Relaxed point defects in Sc4CuAl7 (R-3m)

Each is one defect in a periodic cell, named by the atoms that it adds and removes. Nearby atoms may have rearranged, and its site needn't be the most stable one. Unless it was free, the lattice is the bulk crystal's, which may come from another functional.

One Sc vacancy (Al28Cu4Sc15), relaxed in r2SCAN:
47
Lattice="-5.3477 -3.0875 8.4884 0 6.175 8.4884 -5.3477 3.0875 -8.4884" pbc="T T T"
Al -7.996 1.558 -4.24
Al -2.699 1.558 -4.24
Al -5.348 6.146 -4.24
Sc -5.348 3.087 -3.569
Al -9.365 0.768 -2.031
Al -1.33 0.768 -2.031
Al -5.348 7.727 -2.031
Cu 0 0 0.002
Sc -7.943 1.589 0.502
Sc -2.753 1.589 0.502
Sc -5.348 6.084 0.502
Al -5.348 1.528 2.071
Al -6.698 3.867 2.071
Al -3.997 3.867 2.071
Sc -8.021 1.544 3.71
Sc -2.674 1.544 3.71
Sc -5.348 6.174 3.71
Al -5.348 3.087 4.247
Sc -5.348 -0.015 4.771
Sc -8.034 4.639 4.771
Sc -2.661 4.639 4.771
Al -7.993 0.026 6.426
Al -2.702 0.026 6.426
Al -9.322 2.327 6.426
Al -6.688 2.313 6.434
Al -4.007 2.313 6.434
Al -1.373 2.327 6.426
Al -5.348 4.635 6.434
Al -6.677 6.909 6.426
Al -4.019 6.909 6.426
Sc -5.348 -0.006 7.95
Sc -8.027 4.634 7.95
Sc -2.669 4.634 7.95
Cu -7.969 1.574 8.487
Cu -2.727 1.574 8.487
Cu -5.348 6.114 8.487
Sc -5.348 3.087 9.033
Al -5.348 -1.561 10.529
Al -6.702 0.767 10.531
Al -3.993 0.767 10.531
Al -8.034 3.075 10.531
Al -2.661 3.075 10.531
Al -9.374 5.412 10.529
Al -6.68 5.421 10.531
Al -4.015 5.421 10.531
Al -1.322 5.412 10.529
Sc -5.348 3.087 12.204

One Cu vacancy (Al28Cu3Sc16, net moment 0.9 μB), relaxed in r2SCAN:
47
Lattice="-5.3477 -3.0875 8.4884 0 6.175 8.4884 -5.3477 3.0875 -8.4884" pbc="T T T"
Al -2.674 1.544 -4.244
Sc -5.348 3.087 -3.719
Al -9.371 0.764 -2.026
Al -6.67 0.768 -2.047
Al -4.026 0.768 -2.047
Al -1.324 0.764 -2.026
Al -8.017 3.102 -2.047
Al -2.678 3.102 -2.047
Al -6.695 5.392 -2.047
Al -4 5.392 -2.047
Al -5.348 7.734 -2.026
Sc -5.348 3.087 -0.544
Cu -5.348 0 0
Cu -2.674 4.631 0
Sc -7.986 1.564 0.543
Sc -2.709 1.564 0.543
Sc -5.348 6.134 0.543
Al -5.348 1.528 2.049
Al -6.698 3.867 2.049
Al -3.997 3.867 2.049
Sc -8.022 1.544 3.706
Sc -2.674 1.544 3.706
Sc -5.348 6.175 3.706
Al -2.674 -1.544 4.244
Al -5.348 3.087 4.244
Al 0 3.087 4.244
Sc -5.348 0 4.782
Sc -8.022 4.631 4.782
Sc -2.674 4.631 4.782
Al -6.698 2.308 6.439
Al -3.997 2.308 6.439
Al -5.348 4.647 6.439
Sc -5.348 0.041 7.946
Sc -7.986 4.611 7.946
Sc -2.709 4.611 7.946
Cu -2.674 1.544 8.488
Sc -5.348 3.087 9.032
Al -5.348 -1.559 10.514
Al -6.695 0.783 10.535
Al -4 0.783 10.535
Al -8.017 3.073 10.535
Al -2.678 3.073 10.535
Al -9.371 5.411 10.514
Al -6.67 5.407 10.535
Al -4.026 5.407 10.535
Al -1.324 5.411 10.514
Sc -5.348 3.087 12.208

One Al vacancy (Al27Cu4Sc16, net moment 0.9 μB), relaxed in r2SCAN:
47
Lattice="-5.3477 -3.0875 8.4884 0 6.175 8.4884 -5.3477 3.0875 -8.4884" pbc="T T T"
Al -2.674 1.544 -4.244
Sc -5.348 3.087 -3.703
Al -9.368 0.766 -2.039
Al -6.67 0.764 -2.042
Al -4.026 0.764 -2.042
Al -1.327 0.766 -2.039
Al -8.021 3.104 -2.042
Al -2.674 3.104 -2.042
Al -6.699 5.394 -2.042
Al -3.996 5.394 -2.042
Al -5.348 7.73 -2.039
Sc -5.348 3.087 -0.526
Cu -5.348 0 0
Cu 0 0 0
Cu -2.674 4.631 0
Sc -8.01 1.55 0.548
Sc -2.685 1.55 0.548
Sc -5.348 6.162 0.548
Al -5.348 1.545 2.117
Al -6.683 3.859 2.117
Al -4.012 3.859 2.117
Sc -8.069 1.516 3.707
Sc -2.626 1.516 3.707
Sc -5.348 6.23 3.707
Al -2.674 -1.544 4.244
Al 0 3.087 4.244
Sc -5.348 -0.055 4.782
Sc -8.069 4.659 4.782
Sc -2.626 4.659 4.782
Al -6.683 2.316 6.372
Al -4.012 2.316 6.372
Al -5.348 4.63 6.372
Sc -5.348 0.013 7.94
Sc -8.01 4.625 7.94
Sc -2.685 4.625 7.94
Cu -2.674 1.544 8.488
Sc -5.348 3.087 9.014
Al -5.348 -1.555 10.528
Al -6.699 0.781 10.531
Al -3.996 0.781 10.531
Al -8.021 3.071 10.531
Al -2.674 3.071 10.531
Al -9.368 5.409 10.528
Al -6.67 5.411 10.531
Al -4.026 5.411 10.531
Al -1.327 5.409 10.528
Sc -5.348 3.087 12.192
